Relaxed structures: I4/m Nb4N5(100) on P63/mmc Tl(10-11)

3 cells of Nb4N5(100) on 4 of Tl(10-11), with [010] along [1-210]; the film is strained by +1.9% and −1.6% in the plane and +0.3% along its normal. The learned potential PET-MAD placed the film on the substrate, for up to three pairs of terminations. DFT then relaxed up to 6 Å on each side of the interface, with the rest of the substrate held and the rest of the film rigid, and the same atoms of each slab alone.

The interface (60 N, 48 Nb and 40 Tl atoms), relaxed in r2SCAN+rVV10:
148
Lattice="-6.9977 0 0 0 -12.6165 0 0 0 40.32" pbc="T T F"
Tl -6.981 -11.264 7.172
Tl -3.482 -11.264 7.172
Tl -5.232 -4.956 7.172
Tl -1.733 -4.956 7.172
Tl -6.986 -7.955 7.55
Tl -3.487 -7.955 7.55
Tl -5.236 -1.647 7.55
Tl -1.737 -1.647 7.55
Tl -5.234 -9.896 9.854
Tl -1.735 -9.896 9.854
Tl -6.983 -3.588 9.854
Tl -3.484 -3.588 9.854
Tl -5.25 -6.511 10.243
Tl -1.752 -6.511 10.243
Tl -3.501 -0.202 10.243
Tl -0.002 -0.202 10.243
Tl -3.499 -8.491 12.456
Tl 0 -8.491 12.456
Tl -5.248 -2.183 12.456
Tl -1.749 -2.183 12.456
Tl -5.248 -11.403 12.899
Tl -1.749 -11.403 12.899
Tl -3.499 -5.095 12.899
Tl 0 -5.095 12.899
Tl -1.882 -7.131 14.839
Tl -3.463 -0.512 14.936
Tl -0.027 -0.85 15.121
Tl -0.078 -10.007 15.391
Tl -5.483 -7.051 15.352
Tl -4.708 -3.434 15.473
Tl -3.678 -9.888 15.648
Tl -0.745 -4.21 15.952
Tl -3.265 -5.385 17.377
Tl -2.402 -2.034 17.558
Tl -5.08 -12.275 17.716
Tl -1.546 -11.576 17.714
Tl -1.836 -8.198 17.83
Tl -5.941 -9.273 18.377
Tl -6.334 -5.896 18.389
Tl -6.149 -2.553 18.481
N -3.919 -12.095 20.174
N -3.934 -7.883 20.183
N -3.922 -3.694 20.188
Nb -3.892 -5.798 20.349
Nb -3.88 -1.596 20.343
Nb -3.88 -9.978 20.355
N -1.854 -9.994 20.655
N -1.874 -5.781 20.668
N -1.865 -1.588 20.661
Nb -1.95 -12.097 21.079
Nb -1.961 -7.887 21.081
Nb -1.975 -3.684 21.105
N -6.779 -12.098 21.456
Nb -6.99 -9.993 21.523
N -6.785 -7.887 21.52
Nb -6.991 -5.792 21.508
N -6.793 -3.692 21.507
Nb -6.99 -1.581 21.529
Nb -4.701 -12.104 22.177
N -4.837 -9.995 22.189
Nb -4.662 -7.888 22.21
N -4.844 -5.787 22.204
Nb -4.692 -3.682 22.205
N -4.843 -1.583 22.202
N -2.668 -12.092 22.932
N -2.659 -7.89 22.947
N -2.648 -3.688 22.948
Nb -0.62 -12.094 23.588
N -0.408 -9.991 23.587
Nb -0.636 -7.887 23.608
N -0.409 -5.792 23.591
Nb -0.587 -3.688 23.627
N -0.408 -1.578 23.594
N -5.507 -12.09 24.275
N -5.512 -7.891 24.291
N -5.515 -3.687 24.296
Nb -5.379 -9.986 24.427
Nb -5.385 -5.799 24.429
Nb -5.382 -1.575 24.431
Nb -3.394 -12.095 24.859
Nb -3.396 -7.891 24.877
Nb -3.407 -3.681 24.862
N -3.273 -9.993 25.008
N -3.275 -5.784 25.008
N -3.273 -1.581 25.006
Nb -1.127 -9.996 25.635
Nb -1.127 -5.79 25.635
Nb -1.127 -1.585 25.635
N -1.321 -12.096 25.713
N -1.321 -7.891 25.713
N -1.321 -3.685 25.713
N -6.15 -9.992 26.354
N -6.15 -5.786 26.354
N -6.15 -1.581 26.354
N -3.979 -12.091 26.998
N -3.979 -7.885 26.998
N -3.979 -3.68 26.998
Nb -4.176 -9.986 27.07
Nb -4.176 -5.781 27.07
Nb -4.176 -1.575 27.07
N -1.984 -9.982 27.671
N -1.984 -5.777 27.671
N -1.984 -1.572 27.671
Nb -1.922 -12.094 27.86
Nb -1.922 -7.889 27.86
Nb -1.922 -3.683 27.86
Nb -6.873 -9.988 28.322
Nb -6.873 -5.782 28.322
Nb -6.873 -1.577 28.322
N -6.815 -12.091 28.36
N -6.815 -7.885 28.36
N -6.815 -3.68 28.36
Nb -4.769 -12.091 29.008
Nb -4.769 -7.885 29.008
Nb -4.769 -3.68 29.008
N -4.841 -9.989 29.142
N -4.841 -5.783 29.142
N -4.841 -1.578 29.142
N -2.706 -12.098 29.794
N -2.706 -7.893 29.794
N -2.706 -3.687 29.794
Nb -0.641 -12.094 30.441
Nb -0.641 -7.889 30.441
Nb -0.641 -3.683 30.441
N -0.537 -9.992 30.499
N -0.537 -5.787 30.499
N -0.537 -1.581 30.499
N -5.49 -12.093 31.107
N -5.49 -7.887 31.107
N -5.49 -3.682 31.107
Nb -5.489 -9.99 31.547
Nb -5.489 -5.785 31.547
Nb -5.489 -1.579 31.547
Nb -3.379 -12.096 31.587
Nb -3.379 -7.89 31.587
Nb -3.379 -3.685 31.587
N -3.451 -9.991 32.069
N -3.451 -5.785 32.069
N -3.451 -1.58 32.069
Nb -1.309 -9.989 32.345
Nb -1.309 -5.784 32.345
Nb -1.309 -1.578 32.345
N -1.473 -12.093 32.457
N -1.473 -7.888 32.457
N -1.473 -3.682 32.457
N -6.48 -9.993 33.08
N -6.48 -5.787 33.08
N -6.48 -1.582 33.08

The strained slab of I4/m Nb4N5(100) alone (60 N and 48 Nb atoms), relaxed in r2SCAN+rVV10:
108
Lattice="-6.9977 0 0 0 -12.6165 0 0 0 25.92" pbc="T T F"
N -3.943 -12.08 6.487
N -3.943 -7.875 6.487
N -3.943 -3.669 6.487
Nb -3.907 -9.978 6.76
Nb -3.907 -5.773 6.76
Nb -3.907 -1.567 6.76
N -1.895 -9.978 6.976
N -1.895 -5.772 6.976
N -1.895 -1.567 6.976
Nb -1.993 -12.08 7.442
Nb -1.993 -7.875 7.442
Nb -1.993 -3.669 7.442
N -6.849 -12.08 7.725
N -6.849 -7.875 7.725
N -6.849 -3.669 7.725
Nb -6.984 -9.977 7.918
Nb -6.984 -5.771 7.918
Nb -6.984 -1.566 7.918
Nb -4.861 -12.08 8.468
Nb -4.861 -7.875 8.468
Nb -4.861 -3.669 8.468
N -4.783 -9.978 8.582
N -4.783 -5.772 8.582
N -4.783 -1.567 8.582
N -2.689 -12.08 9.265
N -2.689 -7.875 9.265
N -2.689 -3.669 9.265
Nb -0.625 -12.081 9.947
N -0.425 -9.979 9.923
Nb -0.625 -7.876 9.948
N -0.425 -5.773 9.923
Nb -0.625 -3.67 9.947
N -0.425 -1.568 9.923
N -5.513 -12.08 10.6
N -5.513 -7.875 10.6
N -5.513 -3.669 10.6
Nb -5.393 -9.978 10.759
Nb -5.393 -5.772 10.759
Nb -5.393 -1.567 10.759
Nb -3.389 -12.08 11.166
Nb -3.389 -7.874 11.166
Nb -3.389 -3.669 11.166
N -3.29 -9.976 11.344
N -3.29 -5.771 11.344
N -3.29 -1.566 11.344
N -1.335 -12.082 12.039
Nb -1.141 -9.981 11.962
N -1.335 -7.876 12.039
Nb -1.141 -5.775 11.962
N -1.335 -3.671 12.039
Nb -1.141 -1.57 11.962
N -6.163 -9.977 12.68
N -6.163 -5.772 12.68
N -6.163 -1.566 12.68
N -3.993 -12.076 13.325
N -3.993 -7.871 13.325
N -3.993 -3.665 13.325
Nb -4.19 -9.971 13.396
Nb -4.19 -5.766 13.396
Nb -4.19 -1.56 13.396
N -1.998 -9.968 13.997
N -1.998 -5.762 13.997
N -1.998 -1.557 13.997
Nb -1.936 -12.079 14.186
Nb -1.936 -7.874 14.186
Nb -1.936 -3.668 14.186
Nb -6.887 -9.973 14.648
Nb -6.887 -5.768 14.648
Nb -6.887 -1.562 14.648
N -6.829 -12.076 14.686
N -6.829 -7.871 14.686
N -6.829 -3.665 14.686
Nb -4.783 -12.076 15.334
Nb -4.783 -7.871 15.334
Nb -4.783 -3.665 15.334
N -4.854 -9.974 15.468
N -4.854 -5.769 15.468
N -4.854 -1.563 15.468
N -2.72 -12.084 16.12
N -2.72 -7.878 16.12
N -2.72 -3.673 16.12
Nb -0.655 -12.08 16.767
N -0.551 -9.977 16.826
Nb -0.655 -7.874 16.767
N -0.551 -5.772 16.826
Nb -0.655 -3.669 16.767
N -0.551 -1.566 16.826
N -5.504 -12.078 17.433
N -5.504 -7.873 17.433
N -5.504 -3.667 17.433
Nb -3.393 -12.081 17.913
Nb -5.503 -9.976 17.874
Nb -3.393 -7.876 17.913
Nb -5.503 -5.77 17.874
Nb -3.393 -3.67 17.913
Nb -5.503 -1.565 17.874
N -3.465 -9.976 18.395
N -3.465 -5.771 18.395
N -3.465 -1.565 18.395
Nb -1.323 -9.974 18.672
Nb -1.323 -5.769 18.672
Nb -1.323 -1.563 18.672
N -1.487 -12.079 18.783
N -1.487 -7.873 18.783
N -1.487 -3.668 18.783
N -6.493 -9.978 19.406
N -6.493 -5.773 19.406
N -6.493 -1.567 19.406

The interface (60 N, 48 Nb and 40 Tl atoms), relaxed in r2SCAN+rVV10:
148
Lattice="-6.9977 0 0 0 -12.6165 0 0 0 40.32" pbc="T T F"
Tl -6.981 -11.264 7.117
Tl -3.482 -11.264 7.117
Tl -5.232 -4.956 7.117
Tl -1.733 -4.956 7.117
Tl -6.986 -7.955 7.494
Tl -3.487 -7.955 7.494
Tl -5.236 -1.647 7.494
Tl -1.737 -1.647 7.494
Tl -5.234 -9.896 9.798
Tl -1.735 -9.896 9.798
Tl -6.983 -3.588 9.798
Tl -3.484 -3.588 9.798
Tl -5.25 -6.511 10.188
Tl -1.752 -6.511 10.188
Tl -3.501 -0.202 10.188
Tl -0.002 -0.202 10.188
Tl -3.499 -8.491 12.4
Tl 0 -8.491 12.4
Tl -5.248 -2.183 12.4
Tl -1.749 -2.183 12.4
Tl -5.248 -11.403 12.843
Tl -1.749 -11.403 12.843
Tl -3.499 -5.095 12.843
Tl 0 -5.095 12.843
Tl -1.753 -6.958 14.87
Tl -0.043 -0.854 14.867
Tl -3.623 -0.75 15.039
Tl -5.293 -7.231 15.066
Tl -5.202 -3.798 15.331
Tl -1.714 -3.696 15.424
Tl -3.125 -9.892 15.457
Tl -6.285 -10.392 15.694
Tl -1.669 -12.001 17.279
Tl -0.905 -8.5 17.488
Tl -3.293 -5.791 17.718
Tl -6.658 -5.46 17.671
Tl -6.841 -2.214 17.822
Tl -3.559 -2.341 17.946
Tl -5.202 -12 18.585
Tl -4.833 -8.531 18.909
N -2.132 -10.006 20.117
N -2.084 -5.73 20.128
N -2.079 -1.549 20.161
Nb -2.037 -12.066 20.255
Nb -2.046 -7.883 20.252
Nb -2.03 -3.685 20.26
N -6.989 -7.844 20.742
N -0.108 -12.084 20.751
N -0.125 -3.633 20.77
Nb -0.065 -9.915 20.895
Nb -6.928 -5.813 20.913
Nb -6.839 -1.554 20.934
N -4.998 -9.976 21.389
N -4.954 -5.75 21.38
N -4.911 -1.544 21.398
Nb -3.219 -9.971 22.043
N -2.791 -12.059 22.128
N -2.793 -7.87 22.122
Nb -3.184 -5.763 22.076
N -2.788 -3.664 22.116
Nb -3.132 -1.552 22.108
N -0.842 -9.969 22.835
N -0.834 -5.749 22.823
N -0.827 -1.555 22.825
Nb -0.679 -12.075 22.949
Nb -0.676 -7.853 22.922
Nb -0.679 -3.654 22.961
Nb -5.706 -9.958 23.397
Nb -5.686 -5.768 23.396
Nb -5.678 -1.548 23.41
N -5.62 -12.058 23.623
N -5.623 -7.866 23.626
N -5.618 -3.659 23.622
Nb -3.447 -12.065 24.199
N -3.629 -9.962 24.224
Nb -3.431 -7.863 24.195
N -3.622 -5.762 24.241
Nb -3.454 -3.658 24.194
N -3.614 -1.554 24.253
N -1.457 -12.07 24.931
N -1.452 -7.861 24.926
N -1.46 -3.657 24.933
Nb -6.493 -12.065 25.636
N -6.296 -9.965 25.564
Nb -6.493 -7.86 25.636
N -6.296 -5.759 25.564
Nb -6.493 -3.654 25.636
N -6.296 -1.554 25.564
N -4.301 -12.062 26.237
N -4.301 -7.856 26.237
N -4.301 -3.651 26.237
Nb -4.239 -9.968 26.426
Nb -4.239 -5.763 26.426
Nb -4.239 -1.557 26.426
Nb -2.193 -12.066 26.861
Nb -2.193 -7.86 26.861
Nb -2.193 -3.655 26.861
N -2.131 -9.974 27.046
N -2.131 -5.768 27.046
N -2.131 -1.563 27.046
Nb -6.943 -9.972 27.644
Nb -6.943 -5.767 27.644
Nb -6.943 -1.561 27.644
N -0.139 -12.073 27.721
N -0.139 -7.868 27.721
N -0.139 -3.662 27.721
N -4.985 -9.975 28.347
N -4.985 -5.77 28.347
N -4.985 -1.564 28.347
N -2.835 -12.075 29.078
Nb -3.026 -9.974 29.073
N -2.835 -7.869 29.078
Nb -3.026 -5.768 29.073
N -2.835 -3.664 29.078
Nb -3.026 -1.563 29.073
N -0.831 -9.972 29.649
N -0.831 -5.767 29.649
N -0.831 -1.561 29.649
Nb -0.748 -12.073 29.778
Nb -0.748 -7.868 29.778
Nb -0.748 -3.662 29.778
Nb -5.753 -9.973 30.32
Nb -5.753 -5.767 30.32
Nb -5.753 -1.562 30.32
N -5.632 -12.076 30.442
N -5.632 -7.87 30.442
N -5.632 -3.665 30.442
N -3.633 -9.974 31.137
N -3.633 -5.769 31.137
N -3.633 -1.563 31.137
Nb -3.249 -12.075 31.252
Nb -3.249 -7.87 31.252
Nb -3.249 -3.664 31.252
N -1.446 -12.076 31.844
N -1.446 -7.87 31.844
N -1.446 -3.665 31.844
Nb -6.447 -12.076 32.296
Nb -6.447 -7.87 32.296
Nb -6.447 -3.665 32.296
N -6.346 -9.973 32.514
N -6.346 -5.768 32.514
N -6.346 -1.562 32.514
Nb -4.414 -9.971 32.95
Nb -4.414 -5.765 32.95
Nb -4.414 -1.56 32.95
N -4.347 -12.077 33.165
N -4.347 -7.872 33.165
N -4.347 -3.666 33.165

The strained slab of I4/m Nb4N5(100) alone (60 N and 48 Nb atoms), relaxed in r2SCAN+rVV10:
108
Lattice="-6.9977 0 0 0 -12.6165 0 0 0 26.88" pbc="T T F"
N -2.077 -9.946 6.869
N -2.077 -5.741 6.869
N -2.078 -1.535 6.868
Nb -2.027 -12.049 7.093
Nb -2.027 -7.843 7.093
Nb -2.027 -3.638 7.093
N -0.075 -12.049 7.5
N -0.077 -7.844 7.5
N -0.075 -3.638 7.5
Nb -0.001 -1.536 7.75
Nb -6.995 -9.947 7.751
Nb -6.996 -5.74 7.75
N -4.986 -9.946 8.175
N -4.986 -5.741 8.175
N -4.987 -1.535 8.174
N -2.784 -12.049 8.92
Nb -3.215 -9.946 8.856
N -2.784 -7.844 8.92
Nb -3.215 -5.741 8.856
N -2.784 -3.638 8.92
Nb -3.216 -1.535 8.855
N -0.845 -9.946 9.649
N -0.845 -5.741 9.648
N -0.845 -1.536 9.648
Nb -0.67 -12.049 9.739
Nb -0.67 -7.844 9.739
Nb -0.67 -3.639 9.739
Nb -5.697 -9.947 10.192
Nb -5.697 -5.741 10.192
Nb -5.697 -1.535 10.191
N -5.624 -12.049 10.431
N -5.624 -7.843 10.431
N -5.624 -3.638 10.431
Nb -3.435 -12.049 10.991
N -3.628 -9.946 11.025
Nb -3.435 -7.843 10.992
N -3.628 -5.74 11.025
Nb -3.436 -3.638 10.991
N -3.628 -1.535 11.024
N -1.451 -12.05 11.728
N -1.451 -7.844 11.728
N -1.451 -3.639 11.728
Nb -6.491 -12.047 12.436
N -6.294 -9.947 12.364
Nb -6.491 -7.842 12.436
N -6.294 -5.741 12.364
Nb -6.491 -3.637 12.436
N -6.294 -1.536 12.364
N -4.3 -12.044 13.037
N -4.3 -7.839 13.037
N -4.3 -3.633 13.037
Nb -4.238 -9.95 13.226
Nb -4.238 -5.745 13.226
Nb -4.238 -1.539 13.226
Nb -2.192 -12.048 13.661
Nb -2.192 -7.842 13.661
Nb -2.192 -3.637 13.661
N -2.129 -9.956 13.846
N -2.129 -5.75 13.846
N -2.129 -1.545 13.846
Nb -6.942 -9.954 14.444
Nb -6.942 -5.749 14.444
Nb -6.942 -1.543 14.444
N -0.137 -12.055 14.521
N -0.137 -7.85 14.521
N -0.137 -3.644 14.521
N -4.984 -9.957 15.147
N -4.984 -5.752 15.147
N -4.984 -1.546 15.147
N -2.834 -12.057 15.879
Nb -3.024 -9.956 15.873
N -2.834 -7.851 15.879
Nb -3.024 -5.751 15.873
N -2.834 -3.646 15.879
Nb -3.024 -1.545 15.873
N -0.829 -9.954 16.449
N -0.829 -5.749 16.449
N -0.829 -1.543 16.449
Nb -0.746 -12.055 16.578
Nb -0.746 -7.85 16.578
Nb -0.746 -3.644 16.578
Nb -5.752 -9.955 17.12
Nb -5.752 -5.749 17.12
Nb -5.752 -1.544 17.12
N -5.63 -12.058 17.242
N -5.63 -7.852 17.242
N -5.63 -3.647 17.242
N -3.632 -9.956 17.937
N -3.632 -5.751 17.937
N -3.632 -1.545 17.937
Nb -3.247 -12.057 18.052
Nb -3.247 -7.852 18.052
Nb -3.247 -3.646 18.052
N -1.445 -12.058 18.644
N -1.445 -7.852 18.644
N -1.445 -3.647 18.644
Nb -6.446 -12.058 19.096
Nb -6.446 -7.853 19.096
Nb -6.446 -3.647 19.096
N -6.345 -9.955 19.314
N -6.345 -5.75 19.314
N -6.345 -1.544 19.314
Nb -4.413 -9.953 19.75
Nb -4.413 -5.747 19.75
Nb -4.413 -1.542 19.75
N -4.346 -12.059 19.965
N -4.346 -7.854 19.965
N -4.346 -3.648 19.965

The interface (60 N, 48 Nb and 40 Tl atoms), relaxed in r2SCAN+rVV10:
148
Lattice="-6.9977 0 0 0 -12.6165 0 0 0 40.32" pbc="T T F"
Tl -6.981 -11.264 7.241
Tl -3.482 -11.264 7.241
Tl -5.232 -4.956 7.241
Tl -1.733 -4.956 7.241
Tl -6.986 -7.955 7.619
Tl -3.487 -7.955 7.619
Tl -5.236 -1.647 7.619
Tl -1.737 -1.647 7.619
Tl -5.234 -9.896 9.922
Tl -1.735 -9.896 9.922
Tl -6.983 -3.588 9.922
Tl -3.484 -3.588 9.922
Tl -5.25 -6.511 10.312
Tl -1.752 -6.511 10.312
Tl -3.501 -0.202 10.312
Tl -0.002 -0.202 10.312
Tl -3.499 -8.491 12.525
Tl 0 -8.491 12.525
Tl -5.248 -2.183 12.525
Tl -1.749 -2.183 12.525
Tl -5.248 -11.403 12.968
Tl -1.749 -11.403 12.968
Tl -3.499 -5.095 12.968
Tl 0 -5.095 12.968
Tl -1.675 -7.115 15.037
Tl -3.498 -0.646 15.011
Tl -5.256 -7.094 15.117
Tl -0.077 -0.728 15.078
Tl -1.623 -3.726 15.415
Tl -5.208 -3.68 15.489
Tl -6.925 -10.04 15.576
Tl -3.49 -9.934 15.614
Tl -3.341 -5.541 17.561
Tl -1.759 -11.855 17.739
Tl -3.373 -2.206 17.723
Tl -6.85 -5.527 17.792
Tl -5.27 -12.008 17.919
Tl -1.566 -8.405 18.101
Tl -6.994 -2.232 18.162
Tl -5.153 -8.437 18.392
N -5.249 -10.458 20.084
N -5.276 -6.274 20.08
N -5.28 -2.031 20.112
N -3.237 -12.557 20.638
N -3.256 -8.359 20.624
N -3.232 -4.139 20.642
Nb -3.325 -10.474 20.814
Nb -3.348 -6.239 20.77
Nb -3.337 -2.035 20.781
N -1.262 -10.454 21.186
N -1.277 -6.242 21.186
N -1.269 -2.048 21.185
Nb -1.33 -12.556 21.578
Nb -1.334 -8.342 21.552
Nb -1.333 -4.154 21.583
Nb -6.233 -10.453 21.651
Nb -6.23 -6.251 21.654
Nb -6.222 -2.038 21.682
N -6.184 -12.547 22.079
N -6.188 -8.355 22.075
N -6.19 -4.149 22.071
Nb -4.053 -12.566 22.683
N -4.179 -10.448 22.682
Nb -4.026 -8.337 22.684
N -4.187 -6.247 22.673
Nb -4.069 -4.147 22.669
N -4.186 -2.047 22.693
N -1.98 -12.556 23.408
N -1.979 -8.346 23.401
N -1.987 -4.149 23.405
N -6.799 -10.45 24.029
N -6.801 -6.248 24.033
N -6.804 -2.041 24.041
Nb -6.905 -12.552 24.171
Nb -6.925 -8.35 24.158
Nb -6.897 -4.147 24.174
N -4.861 -12.551 24.784
N -4.863 -8.35 24.774
N -4.861 -4.144 24.78
Nb -4.797 -10.446 24.892
Nb -4.797 -6.254 24.894
Nb -4.797 -2.037 24.896
Nb -2.775 -12.556 25.314
Nb -2.774 -8.347 25.318
Nb -2.778 -4.144 25.311
N -2.678 -10.454 25.523
N -2.678 -6.248 25.523
N -2.678 -2.043 25.523
Nb -0.492 -10.452 26.121
Nb -0.492 -6.247 26.121
Nb -0.492 -2.041 26.121
N -0.686 -12.553 26.198
N -0.686 -8.348 26.198
N -0.686 -4.142 26.198
N -5.515 -10.449 26.839
N -5.515 -6.243 26.839
N -5.515 -2.038 26.839
N -3.344 -12.547 27.484
N -3.344 -8.342 27.484
N -3.344 -4.136 27.484
Nb -3.541 -10.443 27.556
Nb -3.541 -6.237 27.556
Nb -3.541 -2.032 27.556
N -1.345 -10.447 28.146
N -1.345 -6.242 28.146
N -1.345 -2.036 28.146
Nb -1.264 -12.55 28.312
Nb -1.264 -8.345 28.312
Nb -1.264 -4.139 28.312
Nb -6.251 -10.445 28.812
Nb -6.251 -6.24 28.812
Nb -6.251 -2.034 28.812
N -6.186 -12.548 28.859
N -6.186 -8.342 28.859
N -6.186 -4.137 28.859
Nb -4.14 -12.548 29.506
Nb -4.14 -8.343 29.506
Nb -4.14 -4.137 29.506
N -4.129 -10.448 29.606
N -4.129 -6.242 29.606
N -4.129 -2.037 29.606
N -2.037 -12.556 30.236
N -2.037 -8.35 30.236
N -2.037 -4.144 30.236
Nb -6.947 -12.553 30.96
N -6.932 -10.45 30.988
Nb -6.947 -8.347 30.96
N -6.932 -6.244 30.988
Nb -6.947 -4.142 30.96
N -6.932 -2.039 30.988
Nb -4.715 -10.447 31.505
Nb -4.715 -6.241 31.505
Nb -4.715 -2.036 31.505
N -4.855 -12.548 31.719
N -4.855 -8.343 31.719
N -4.855 -4.137 31.719
Nb -2.721 -12.552 32.043
Nb -2.721 -8.346 32.043
Nb -2.721 -4.141 32.043
N -2.816 -10.447 32.427
N -2.816 -6.242 32.427
N -2.816 -2.036 32.427
Nb -0.857 -10.446 32.781
Nb -0.857 -6.24 32.781
Nb -0.857 -2.035 32.781
N -0.801 -12.55 33.01
N -0.801 -8.344 33.01
N -0.801 -4.138 33.01

The strained slab of I4/m Nb4N5(100) alone (60 N and 48 Nb atoms), relaxed in r2SCAN+rVV10:
108
Lattice="-6.9977 0 0 0 -12.6165 0 0 0 25.92" pbc="T T F"
N -5.22 -10.437 6.495
N -5.22 -6.232 6.495
N -5.22 -2.026 6.495
N -3.215 -12.54 7.056
N -3.215 -8.334 7.056
N -3.215 -4.129 7.056
Nb -3.373 -10.437 7.194
Nb -3.373 -6.231 7.194
Nb -3.373 -2.026 7.194
N -1.276 -10.437 7.57
N -1.276 -6.231 7.57
N -1.276 -2.026 7.57
Nb -1.329 -12.54 7.991
Nb -6.213 -10.437 8.015
Nb -1.329 -8.334 7.991
Nb -6.213 -6.232 8.015
Nb -1.329 -4.129 7.991
Nb -6.213 -2.026 8.015
N -6.196 -12.54 8.462
N -6.196 -8.334 8.462
N -6.196 -4.129 8.462
Nb -4.107 -12.54 9.059
N -4.185 -10.437 9.08
Nb -4.107 -8.334 9.059
N -4.185 -6.232 9.08
Nb -4.107 -4.129 9.059
N -4.185 -2.026 9.08
N -1.995 -12.54 9.799
N -1.995 -8.334 9.799
N -1.995 -4.129 9.799
N -6.8 -10.437 10.435
N -6.8 -6.231 10.435
N -6.8 -2.026 10.435
Nb -6.9 -12.54 10.572
Nb -6.9 -8.334 10.572
Nb -6.9 -4.129 10.572
N -4.863 -12.539 11.182
N -4.863 -8.334 11.182
N -4.863 -4.128 11.182
Nb -4.8 -10.437 11.293
Nb -4.8 -6.231 11.293
Nb -4.8 -2.026 11.293
Nb -2.772 -12.54 11.7
Nb -2.772 -8.334 11.7
Nb -2.772 -4.129 11.7
N -2.684 -10.439 11.921
N -2.684 -6.234 11.921
N -2.684 -2.028 11.921
Nb -0.498 -10.438 12.519
Nb -0.498 -6.232 12.519
Nb -0.498 -2.027 12.519
N -0.692 -12.539 12.596
N -0.692 -8.333 12.596
N -0.692 -4.128 12.596
N -5.521 -10.434 13.237
N -5.521 -6.229 13.237
N -5.521 -2.023 13.237
N -3.35 -12.533 13.882
N -3.35 -8.328 13.882
N -3.35 -4.122 13.882
Nb -3.547 -10.428 13.954
Nb -3.547 -6.223 13.954
Nb -3.547 -2.017 13.954
N -1.351 -10.433 14.544
N -1.351 -6.227 14.544
N -1.351 -2.022 14.544
Nb -1.27 -12.536 14.71
Nb -1.27 -8.33 14.71
Nb -1.27 -4.125 14.71
Nb -6.257 -10.431 15.21
Nb -6.257 -6.225 15.21
Nb -6.257 -2.02 15.21
N -6.192 -12.533 15.257
N -6.192 -8.328 15.257
N -6.192 -4.122 15.257
Nb -4.146 -12.534 15.905
Nb -4.146 -8.328 15.905
Nb -4.146 -4.123 15.905
N -4.135 -10.433 16.005
N -4.135 -6.228 16.005
N -4.135 -2.022 16.005
N -2.042 -12.541 16.634
N -2.042 -8.335 16.634
N -2.042 -4.13 16.634
Nb -6.953 -12.538 17.358
N -6.937 -10.435 17.386
Nb -6.953 -8.333 17.358
N -6.937 -6.23 17.386
Nb -6.953 -4.127 17.358
N -6.937 -2.024 17.386
Nb -4.721 -10.432 17.903
Nb -4.721 -6.227 17.903
Nb -4.721 -2.021 17.903
N -4.861 -12.534 18.117
N -4.861 -8.328 18.117
N -4.861 -4.123 18.117
Nb -2.727 -12.537 18.441
Nb -2.727 -8.332 18.441
Nb -2.727 -4.126 18.441
N -2.821 -10.433 18.825
N -2.821 -6.227 18.825
N -2.821 -2.022 18.825
Nb -0.863 -10.431 19.179
Nb -0.863 -6.226 19.179
Nb -0.863 -2.02 19.179
N -0.807 -12.535 19.408
N -0.807 -8.33 19.408
N -0.807 -4.124 19.408
